Relaxed structures: C2/m Ni3Sn4(100) on Pmmn RuB2(110)

4 cells of Ni3Sn4(100) on 4 of RuB2(110), with [011] along [1-11]; the film is strained by +4.6% and +0.2% in the plane and −1.8% along its normal. The learned potential PET-MAD placed the film on the substrate, for up to three pairs of terminations. DFT then relaxed up to 6 Å on each side of the interface, with the rest of the substrate held and the rest of the film rigid, and the same atoms of each slab alone.

The interface (80 B, 24 Ni, 40 Ru and 32 Sn atoms), relaxed in r2SCAN+rVV10:
176
Lattice="4.0377 5.4553 0 -12.1131 5.4553 0 0 0 35.84" pbc="T T F"
B -1.435 1.454 6.837
B -6.637 4.181 6.837
B -2.599 4.181 6.837
B 1.439 4.181 6.837
B -9.51 6.909 6.837
B -5.473 6.909 6.837
B -1.435 6.909 6.837
B -6.637 9.636 6.837
Ru -4.652 3.344 7.229
Ru -0.614 3.344 7.229
Ru -11.493 6.069 7.229
Ru -7.456 6.069 7.229
Ru -3.418 6.069 7.229
Ru 0.62 6.069 7.229
Ru -8.689 8.799 7.229
Ru -4.651 8.799 7.229
B -2.592 2.57 7.499
B 1.445 2.57 7.499
B -9.513 5.298 7.494
B -5.475 5.298 7.494
B -1.438 5.298 7.494
B 2.6 5.298 7.494
B -6.63 8.025 7.499
B -2.592 8.025 7.499
B -5.498 2.943 9.123
B -1.461 2.943 9.123
B -10.65 5.67 9.123
B -6.612 5.67 9.123
B -2.575 5.67 9.123
B 1.463 5.67 9.123
B -9.536 8.398 9.123
B -5.498 8.398 9.123
Ru -3.421 2.172 9.636
Ru 0.616 2.172 9.636
Ru -8.689 4.9 9.636
Ru -4.651 4.9 9.636
Ru -0.613 4.9 9.636
Ru 3.424 4.9 9.636
Ru -7.459 7.628 9.636
Ru -3.421 7.628 9.636
B -1.467 1.389 10.076
B -6.606 4.117 10.076
B -2.568 4.117 10.076
B 1.47 4.117 10.076
B -9.543 6.844 10.076
B -5.505 6.844 10.076
B -1.467 6.844 10.076
B -6.606 9.572 10.076
B -2.575 1.726 11.554
B -9.538 4.454 11.554
B -5.5 4.454 11.554
B -1.463 4.454 11.554
B 2.575 4.454 11.554
B -10.65 7.182 11.554
B -6.613 7.182 11.554
B -2.575 7.182 11.554
Ru -0.618 0.954 12.029
Ru -7.457 3.682 12.029
Ru -3.42 3.682 12.029
Ru 0.618 3.682 12.029
Ru -8.693 6.41 12.029
Ru -4.656 6.41 12.029
Ru -0.618 6.41 12.029
Ru -7.457 9.137 12.029
B -5.5 2.91 12.505
B -1.463 2.91 12.505
B -10.65 5.637 12.505
B -6.613 5.637 12.505
B -2.575 5.637 12.505
B 1.463 5.637 12.505
B -9.538 8.365 12.505
B -5.5 8.365 12.505
B -6.607 3.245 13.982
B -2.568 3.245 13.988
B 1.473 3.248 13.987
B -9.549 5.976 13.983
B -5.509 5.976 13.985
B -1.47 5.969 13.988
B 2.565 5.977 13.989
B -6.598 8.701 13.99
Ru -0.609 2.468 14.447
Ru -7.472 5.197 14.432
Ru -3.43 5.186 14.435
Ru -8.678 7.925 14.448
Ru -4.648 2.456 14.452
Ru -11.501 5.192 14.464
Ru 0.614 5.19 14.471
Ru -4.651 7.911 14.459
B -9.539 4.429 14.943
B -5.508 4.428 14.927
B 2.571 4.43 14.945
B -10.643 7.162 14.944
B -2.573 7.15 14.931
B -2.565 1.701 14.958
B -1.475 4.427 14.955
B -6.607 7.153 14.953
B -9.513 7.531 16.449
B -1.475 2.085 16.476
B -10.643 4.813 16.502
B -6.612 4.795 16.45
B -2.599 4.765 16.469
B 1.456 4.782 16.519
B -5.493 7.505 16.522
B -1.44 7.51 16.479
Ru -4.657 4.013 16.824
Ru -8.682 4.054 16.849
Ru 0.643 1.323 16.853
Ru -0.599 4.028 16.89
Ru -7.472 6.733 16.884
Ru 0.586 6.73 16.873
Ru -3.441 6.786 16.85
Ru -8.646 9.492 16.878
B -6.617 3.199 17.285
B 1.455 3.219 17.348
B -5.47 5.913 17.346
B -1.475 5.938 17.319
B 2.611 5.923 17.303
B -6.593 8.671 17.327
B -2.623 3.19 17.437
B -9.532 5.942 17.377
Ni -1.398 1.974 18.577
Ni -6.559 4.677 18.617
Ni -2.805 4.892 18.569
Ni -9.461 7.581 18.57
Sn -2.698 7.333 19.483
Sn -8.647 10.047 19.498
Sn -7.032 6.985 19.592
Sn -5.355 9.389 19.599
Sn -0.683 4.158 19.704
Sn 0.552 6.684 19.789
Sn -4.764 4.517 20.353
Sn 1.123 1.751 20.461
Ni -1.255 1.108 21.043
Ni -7.297 3.84 21.003
Ni -2.492 5.314 21.172
Ni -8.661 8.009 21.185
Ni -1.237 7.676 21.576
Ni -7.363 10.348 21.674
Ni -6.465 6.123 21.91
Ni -0.416 3.394 22.05
Sn 2.006 4.397 22.237
Sn -8.955 5.55 22.24
Sn -4.058 7.12 22.21
Sn -2.878 2.872 22.292
Sn -1.19 5.575 23.347
Sn -7.232 8.257 23.315
Sn -6.213 4.054 23.428
Sn -0.173 1.3 23.494
Ni -4.393 2.41 24.238
Ni 0.654 3.774 24.238
Ni -10.45 5.138 24.238
Ni -5.403 6.502 24.238
Sn -3.58 4.796 25.088
Sn 1.467 6.16 25.088
Sn -9.637 7.523 25.088
Sn -4.589 8.887 25.088
Sn -0.792 3.363 26.27
Sn -6.848 6.091 26.27
Sn -1.801 7.455 26.27
Sn -7.858 10.182 26.27
Ni -3.335 2.694 26.655
Ni 1.712 4.058 26.655
Ni -9.392 5.421 26.655
Ni -4.344 6.785 26.655
Ni -1.354 1.036 27.414
Ni -7.41 3.764 27.414
Ni -2.363 5.128 27.414
Ni -8.42 7.856 27.414
Sn 1.139 1.715 28.138
Sn -4.918 4.443 28.138
Sn 0.129 5.806 28.138
Sn -5.927 8.534 28.138
Sn -2.292 2.966 29.068
Sn 2.755 4.33 29.068
Sn -8.348 5.694 29.068
Sn -3.301 7.058 29.068

The strained slab of C2/m Ni3Sn4(100) alone (24 Ni and 32 Sn atoms), relaxed in r2SCAN+rVV10:
56
Lattice="4.0377 5.4553 0 -12.1131 5.4553 0 0 0 24" pbc="T T F"
Ni 1.972 6.268 6.949
Ni -7.536 3.905 6.975
Sn -1.071 3.205 7.168
Sn -8.289 10.034 7.222
Sn -7.566 6.336 7.265
Sn -2.415 7.169 7.292
Ni 1.442 3.895 7.804
Ni -3.433 2.743 7.958
Sn -5.156 4.525 8.2
Sn -5.722 8.648 8.203
Sn 0.013 5.826 8.447
Sn -10.898 7 8.437
Ni -2.5 5.05 8.821
Ni -8.457 7.987 9.019
Ni -1.333 1.181 9.197
Ni -7.402 3.753 9.329
Ni -6.454 6.308 9.713
Ni -0.403 3.565 9.813
Ni -1.428 7.544 9.798
Ni -7.386 10.296 9.763
Sn -3.942 6.843 10.188
Sn 2.163 4.275 10.266
Sn -8.923 5.578 10.277
Sn -2.881 2.925 10.355
Sn -0.139 1.412 11.447
Sn -1.185 5.505 11.427
Sn -7.214 8.229 11.388
Sn -6.187 4.14 11.478
Ni -4.381 2.426 12.239
Ni 0.666 3.79 12.239
Ni -10.438 5.154 12.239
Ni -5.391 6.517 12.239
Sn -3.568 4.811 13.089
Sn 1.479 6.175 13.089
Sn -9.625 7.539 13.089
Sn -4.577 8.903 13.089
Sn -0.779 3.379 14.271
Sn -6.836 6.106 14.271
Sn -1.789 7.47 14.271
Sn -7.845 10.198 14.271
Ni -3.323 2.709 14.657
Ni 1.724 4.073 14.657
Ni -9.38 5.437 14.657
Ni -4.332 6.801 14.657
Ni -1.341 1.052 15.415
Ni -7.398 3.78 15.415
Ni -2.351 5.144 15.415
Ni -8.407 7.871 15.415
Sn 1.151 1.73 16.14
Sn -4.906 4.458 16.14
Sn 0.141 5.822 16.14
Sn -5.915 8.55 16.14
Sn -2.28 2.982 17.07
Sn 2.768 4.345 17.07
Sn -8.336 5.709 17.07
Sn -3.289 7.073 17.07

The interface (80 B, 24 Ni, 40 Ru and 32 Sn atoms), relaxed in r2SCAN+rVV10:
176
Lattice="4.0377 5.4553 0 -12.1131 5.4553 0 0 0 35.84" pbc="T T F"
B -1.435 1.454 6.72
B -6.637 4.181 6.72
B -2.599 4.181 6.72
B 1.439 4.181 6.72
B -9.51 6.909 6.72
B -5.473 6.909 6.72
B -1.435 6.909 6.72
B -6.637 9.636 6.72
Ru -4.652 3.344 7.113
Ru -0.614 3.344 7.113
Ru -11.493 6.069 7.113
Ru -7.456 6.069 7.113
Ru -3.418 6.069 7.113
Ru 0.62 6.069 7.113
Ru -8.689 8.799 7.113
Ru -4.651 8.799 7.113
B -2.592 2.57 7.382
B 1.445 2.57 7.382
B -9.513 5.298 7.377
B -5.475 5.298 7.377
B -1.438 5.298 7.377
B 2.6 5.298 7.377
B -6.63 8.025 7.382
B -2.592 8.025 7.382
B -5.498 2.943 9.007
B -1.461 2.943 9.007
B -10.65 5.67 9.006
B -6.612 5.67 9.006
B -2.575 5.67 9.006
B 1.463 5.67 9.006
B -9.536 8.398 9.007
B -5.498 8.398 9.007
Ru -3.421 2.172 9.519
Ru 0.616 2.172 9.519
Ru -8.689 4.9 9.52
Ru -4.651 4.9 9.52
Ru -0.613 4.9 9.52
Ru 3.424 4.9 9.52
Ru -7.459 7.628 9.519
Ru -3.421 7.628 9.519
B -1.467 1.389 9.96
B -6.606 4.117 9.959
B -2.568 4.117 9.959
B 1.47 4.117 9.959
B -9.543 6.844 9.96
B -5.505 6.844 9.96
B -1.467 6.844 9.96
B -6.606 9.572 9.959
B -2.575 1.726 11.437
B -9.538 4.454 11.437
B -5.5 4.454 11.437
B -1.463 4.454 11.437
B 2.575 4.454 11.437
B -10.65 7.182 11.437
B -6.613 7.182 11.437
B -2.575 7.182 11.437
Ru -0.618 0.954 11.913
Ru -7.457 3.682 11.913
Ru -3.42 3.682 11.913
Ru 0.618 3.682 11.913
Ru -8.693 6.41 11.913
Ru -4.656 6.41 11.913
Ru -0.618 6.41 11.913
Ru -7.457 9.137 11.913
B -5.5 2.91 12.388
B -1.463 2.91 12.388
B -10.65 5.637 12.388
B -6.613 5.637 12.388
B -2.575 5.637 12.388
B 1.463 5.637 12.388
B -9.538 8.365 12.388
B -5.5 8.365 12.388
B -6.599 3.244 13.871
B 1.466 3.222 13.872
B -2.567 3.253 13.872
B -9.551 5.983 13.879
B -5.503 5.981 13.87
B -1.475 5.966 13.88
B 2.566 5.975 13.855
B -6.61 8.713 13.88
Ru -4.643 2.461 14.336
Ru -0.61 2.462 14.321
Ru -11.506 5.221 14.349
Ru -7.463 5.189 14.318
Ru -3.424 5.183 14.349
Ru 0.609 5.176 14.313
Ru -8.697 7.901 14.334
Ru -4.643 7.932 14.34
B -2.564 1.688 14.791
B -9.542 4.437 14.833
B -5.503 4.428 14.823
B 2.554 4.416 14.78
B -2.568 7.149 14.84
B -6.599 7.162 14.821
B -1.467 4.417 14.852
B -10.657 7.155 14.89
B -1.472 2.062 16.333
B -6.593 4.823 16.333
B 1.451 4.747 16.353
B -10.62 4.797 16.395
B -2.559 4.766 16.403
B -9.521 7.527 16.44
B -5.492 7.535 16.39
B -1.441 7.495 16.358
Ru -8.642 9.524 16.626
Ru -8.64 4.01 16.732
Ru -4.664 4.046 16.742
Ru 0.626 6.688 16.664
Ru -7.473 6.766 16.694
Ru -3.44 6.761 16.75
Ru -0.587 3.945 16.752
Ru 0.633 1.3 16.872
B 2.595 5.921 17.06
B -6.6 3.21 17.157
B -2.681 3.178 17.239
B -1.382 5.906 17.249
B 1.531 3.248 17.345
B -9.519 5.942 17.272
B -5.503 5.978 17.312
B -6.612 8.722 17.295
Ni -6.197 7.564 18.826
Ni -3.846 2.575 18.851
Ni -10.04 4.752 18.881
Ni -0.242 5.377 18.876
Sn -7.45 5.189 19.043
Sn -1.298 2.624 19.148
Ni -4.792 5.536 19.123
Sn -8.411 9.126 19.227
Ni 1.131 3.091 19.325
Sn -2.413 6.654 19.255
Ni 0.119 0.649 20.281
Ni -5.947 3.443 20.371
Sn 1.612 5.484 20.586
Sn -9.532 6.74 20.653
Sn -4.574 8.179 20.694
Sn -3.425 4.159 20.778
Sn -0.085 2.786 21.944
Sn -6.172 5.547 21.919
Sn -1.089 6.909 21.952
Sn -7.219 9.68 21.984
Ni -1.931 4.536 22.719
Ni 3.032 5.9 22.695
Ni -8.013 7.247 22.668
Ni -3.017 8.609 22.7
Sn -2.763 2.159 23.531
Sn 2.264 3.507 23.508
Sn -8.826 4.888 23.537
Sn -3.79 6.237 23.521
Sn 0.538 0.864 24.688
Sn -5.519 3.592 24.688
Sn -0.472 4.956 24.688
Sn -6.528 7.683 24.688
Ni -3.014 4.257 25.173
Ni 2.033 5.621 25.173
Ni -9.07 6.985 25.173
Ni -4.023 8.348 25.173
Ni -3.925 1.838 25.927
Ni 1.123 3.202 25.927
Ni -9.981 4.566 25.927
Ni -4.934 5.93 25.927
Sn -1.432 2.509 26.454
Sn -7.488 5.236 26.454
Sn -2.441 6.6 26.454
Sn -8.498 9.328 26.454
Sn -4.038 3.981 27.653
Sn 1.009 5.345 27.653
Sn -10.094 6.709 27.653
Sn -5.047 8.072 27.653
Ni 0.1 2.946 28.306
Ni -5.956 5.673 28.306
Ni -0.909 7.037 28.306
Ni -6.965 9.765 28.306
Sn -0.529 0.623 29.171
Sn -6.585 3.35 29.171
Sn -1.538 4.714 29.171
Sn -7.595 7.442 29.171

The strained slab of C2/m Ni3Sn4(100) alone (24 Ni and 32 Sn atoms), relaxed in r2SCAN+rVV10:
56
Lattice="4.0377 5.4553 0 -12.1131 5.4553 0 0 0 24" pbc="T T F"
Sn -1.325 2.455 6.965
Sn -7.382 5.183 6.965
Sn -2.334 6.547 6.964
Sn -8.39 9.274 6.964
Ni 1.086 3.119 7.655
Ni -4.971 5.847 7.655
Ni 0.077 7.211 7.655
Ni -5.979 9.939 7.655
Ni 0.131 0.674 8.284
Ni -5.925 3.401 8.284
Ni -0.878 4.765 8.284
Ni -6.935 7.493 8.284
Sn -3.398 4.076 8.5
Sn 1.649 5.439 8.501
Sn -9.455 6.803 8.501
Sn -4.408 8.167 8.501
Sn -0.135 2.773 9.896
Sn -6.192 5.5 9.896
Sn -1.144 6.864 9.896
Sn -7.201 9.592 9.896
Ni -1.983 4.48 10.633
Ni 3.064 5.844 10.634
Ni -8.04 7.208 10.634
Ni -2.992 8.572 10.634
Sn -2.814 2.096 11.45
Sn 2.233 3.46 11.45
Sn -8.871 4.824 11.45
Sn -3.824 6.188 11.45
Sn 0.532 0.816 12.624
Sn -5.525 3.543 12.624
Sn -0.477 4.907 12.624
Sn -6.534 7.635 12.624
Ni -3.02 4.209 13.109
Ni 2.027 5.573 13.109
Ni -9.076 6.936 13.109
Ni -4.029 8.3 13.109
Ni -3.93 1.79 13.863
Ni 1.117 3.154 13.863
Ni -9.987 4.518 13.863
Ni -4.94 5.881 13.863
Sn -1.438 2.46 14.39
Sn -7.494 5.188 14.39
Sn -2.447 6.552 14.39
Sn -8.504 9.279 14.39
Sn -4.044 3.933 15.589
Sn 1.003 5.297 15.589
Sn -10.1 6.66 15.589
Sn -5.053 8.024 15.589
Ni 0.095 2.897 16.242
Ni -5.962 5.625 16.242
Ni -0.915 6.989 16.242
Ni -6.971 9.716 16.242
Sn -0.535 0.575 17.107
Sn -6.591 3.302 17.107
Sn -1.544 4.666 17.107
Sn -7.601 7.393 17.107

The interface (80 B, 24 Ni, 40 Ru and 32 Sn atoms), relaxed in r2SCAN+rVV10:
176
Lattice="4.0377 5.4553 0 -12.1131 5.4553 0 0 0 35.84" pbc="T T F"
B -1.435 1.454 6.782
B -6.637 4.181 6.782
B -2.599 4.181 6.782
B 1.439 4.181 6.782
B -9.51 6.909 6.782
B -5.473 6.909 6.782
B -1.435 6.909 6.782
B -6.637 9.636 6.782
Ru -4.652 3.344 7.174
Ru -0.614 3.344 7.174
Ru -11.493 6.069 7.174
Ru -7.456 6.069 7.174
Ru -3.418 6.069 7.174
Ru 0.62 6.069 7.174
Ru -8.689 8.799 7.174
Ru -4.651 8.799 7.174
B -2.592 2.57 7.444
B 1.445 2.57 7.444
B -9.513 5.298 7.439
B -5.475 5.298 7.439
B -1.438 5.298 7.439
B 2.6 5.298 7.439
B -6.63 8.025 7.444
B -2.592 8.025 7.444
B -5.498 2.943 9.068
B -1.461 2.943 9.068
B -10.65 5.67 9.068
B -6.612 5.67 9.068
B -2.575 5.67 9.068
B 1.463 5.67 9.068
B -9.536 8.398 9.068
B -5.498 8.398 9.068
Ru -3.421 2.172 9.581
Ru 0.616 2.172 9.581
Ru -8.689 4.9 9.582
Ru -4.651 4.9 9.582
Ru -0.613 4.9 9.582
Ru 3.424 4.9 9.582
Ru -7.459 7.628 9.581
Ru -3.421 7.628 9.581
B -1.467 1.389 10.022
B -6.606 4.117 10.021
B -2.568 4.117 10.021
B 1.47 4.117 10.021
B -9.543 6.844 10.022
B -5.505 6.844 10.022
B -1.467 6.844 10.022
B -6.606 9.572 10.021
B -2.575 1.726 11.499
B -9.538 4.454 11.499
B -5.5 4.454 11.499
B -1.463 4.454 11.499
B 2.575 4.454 11.499
B -10.65 7.182 11.499
B -6.613 7.182 11.499
B -2.575 7.182 11.499
Ru -0.618 0.954 11.974
Ru -7.457 3.682 11.974
Ru -3.42 3.682 11.974
Ru 0.618 3.682 11.974
Ru -8.693 6.41 11.974
Ru -4.656 6.41 11.974
Ru -0.618 6.41 11.974
Ru -7.457 9.137 11.974
B -5.5 2.91 12.45
B -1.463 2.91 12.45
B -10.65 5.637 12.45
B -6.613 5.637 12.45
B -2.575 5.637 12.45
B 1.463 5.637 12.45
B -9.538 8.365 12.45
B -5.5 8.365 12.45
B -2.561 3.247 13.933
B -6.607 3.262 13.937
B 1.472 3.254 13.935
B -9.55 5.974 13.933
B -5.507 5.982 13.94
B -1.467 5.987 13.936
B 2.563 5.98 13.934
B -6.609 8.708 13.932
Ru -4.648 2.48 14.397
Ru -0.603 2.46 14.399
Ru -11.51 5.198 14.393
Ru -7.471 5.203 14.393
Ru -3.424 5.187 14.372
Ru 0.608 5.194 14.401
Ru -8.691 7.911 14.376
Ru -4.647 7.931 14.377
B -2.585 1.691 14.901
B -9.557 4.428 14.894
B -5.51 4.428 14.901
B -1.457 4.434 14.888
B 2.562 4.441 14.892
B -10.645 7.149 14.882
B -6.601 7.167 14.886
B -2.552 7.175 14.884
B -1.44 2.031 16.391
B -6.659 4.764 16.442
B -2.589 4.833 16.404
B -9.544 7.524 16.435
B 1.487 4.844 16.507
B -1.482 7.514 16.489
B -5.508 7.558 16.461
B -6.633 10.21 16.508
Ru -3.484 6.742 16.696
Ru -8.669 9.46 16.738
Ru 0.605 1.307 16.816
Ru -8.695 4.017 16.758
Ru -4.689 4.047 16.821
Ru -0.628 4.024 16.81
Ru -7.472 6.786 16.805
Ru 0.619 6.763 16.813
B -2.633 3.241 17.037
B -5.506 5.94 17.138
B 1.436 3.217 17.204
B -9.553 5.942 17.189
B -1.48 5.912 17.407
B -6.605 3.252 17.474
B 2.646 6.017 17.486
B -6.586 8.642 17.46
Sn -2.069 2.658 19.144
Sn -8.066 5.391 19.077
Sn -3.023 6.809 19.226
Sn 2.916 3.946 19.272
Ni -0.35 0.87 19.422
Ni -1.09 5.154 19.378
Ni -7.158 7.886 19.357
Ni -6.166 3.729 19.499
Sn -10.493 4.771 20.42
Sn -4.429 2.024 20.526
Sn 0.514 3.29 20.466
Sn -5.434 6.095 20.488
Sn -2.64 4.695 21.597
Sn 2.391 5.976 21.648
Sn -8.695 7.388 21.601
Sn -3.637 8.785 21.64
Ni -0.136 5.333 22.036
Ni -6.171 8.094 22.007
Ni 0.88 1.258 22.051
Ni -5.141 4.02 22.093
Ni -3.253 2.306 22.938
Ni 1.774 3.668 22.943
Ni -9.318 5.043 22.896
Ni -4.259 6.431 22.944
Sn -0.709 3.01 23.385
Sn -6.755 5.773 23.386
Sn -1.707 7.105 23.388
Sn -7.764 9.814 23.369
Sn -4.064 4.288 24.557
Sn 0.983 5.652 24.557
Sn -10.121 7.016 24.557
Sn -5.074 8.379 24.557
Ni -2.227 2.582 25.344
Ni 2.82 3.946 25.344
Ni -8.283 5.309 25.344
Ni -3.236 6.673 25.344
Sn -0.4 0.872 26.133
Sn -6.457 3.6 26.133
Sn -1.409 4.964 26.133
Sn -7.466 7.691 26.133
Sn -3.608 2.18 27.497
Sn 1.44 3.544 27.497
Sn -9.664 4.908 27.497
Sn -4.617 6.271 27.497
Ni -1.102 2.878 27.719
Ni -7.159 5.606 27.719
Ni -2.111 6.97 27.719
Ni -8.168 9.697 27.719
Ni 0.869 1.225 28.35
Ni -5.188 3.953 28.35
Ni -0.141 5.317 28.35
Ni -6.197 8.044 28.35
Sn -2.558 4.648 29.11
Sn 2.489 6.012 29.11
Sn -8.615 7.376 29.11
Sn -3.568 8.74 29.11

The strained slab of C2/m Ni3Sn4(100) alone (24 Ni and 32 Sn atoms), relaxed in r2SCAN+rVV10:
56
Lattice="4.0377 5.4553 0 -12.1131 5.4553 0 0 0 24" pbc="T T F"
Sn -1.831 2.773 6.918
Sn -7.888 5.501 6.918
Sn -2.841 6.865 6.918
Sn -8.898 9.592 6.918
Ni -0.196 1.009 7.762
Ni -6.253 3.737 7.762
Ni -1.206 5.101 7.762
Ni -7.262 7.828 7.762
Sn -4.286 2.056 8.409
Sn 0.761 3.42 8.409
Sn -10.342 4.784 8.409
Sn -5.295 6.147 8.409
Sn -2.712 4.661 9.647
Sn 2.335 6.025 9.647
Sn -8.768 7.388 9.647
Sn -3.721 8.752 9.647
Ni 0.862 1.27 10.069
Ni -5.195 3.998 10.069
Ni -0.148 5.361 10.069
Ni -6.204 8.089 10.069
Ni -3.288 2.324 10.923
Ni 1.76 3.688 10.923
Ni -9.344 5.052 10.923
Ni -4.297 6.415 10.923
Sn -0.721 3.022 11.359
Sn -6.778 5.75 11.359
Sn -1.73 7.114 11.359
Sn -7.787 9.841 11.359
Sn -4.088 4.299 12.552
Sn 0.959 5.663 12.552
Sn -10.145 7.027 12.552
Sn -5.098 8.39 12.552
Ni -2.251 2.593 13.339
Ni 2.796 3.956 13.339
Ni -8.307 5.32 13.339
Ni -3.26 6.684 13.339
Sn -0.424 0.883 14.128
Sn -6.48 3.611 14.128
Sn -1.433 4.975 14.128
Sn -7.49 7.702 14.128
Sn -3.631 2.191 15.492
Sn 1.416 3.555 15.492
Sn -9.688 4.919 15.492
Sn -4.641 6.282 15.492
Ni -1.126 2.889 15.714
Ni -7.182 5.617 15.714
Ni -2.135 6.981 15.714
Ni -8.192 9.709 15.714
Ni 0.845 1.236 16.345
Ni -5.212 3.964 16.345
Ni -0.164 5.328 16.345
Ni -6.221 8.056 16.345
Sn -2.582 4.659 17.105
Sn 2.465 6.023 17.105
Sn -8.639 7.387 17.105
Sn -3.591 8.751 17.105
